Relaxed crystal structures

Zn3Te2S (Cc), relaxed in r2SCAN+rVV10:
{"group": "Cc", "cell": {"a": 7.153, "b": 12.393, "c": 7.139, "beta": 109.33}, "sites": [["Zn", "4a", 0, 0.0702, 0], ["Zn", "4a", 0.0079, 0.2321, 0.5321], ["Zn", "4a", 0.0456, 0.4169, 0.0335], ["Te", "4a", 0.3912, 0.0859, 0.1456], ["Te", "4a", 0.3926, 0.2544, 0.6456], ["S", "4a", 0.3926, 0.4227, 0.147]]}
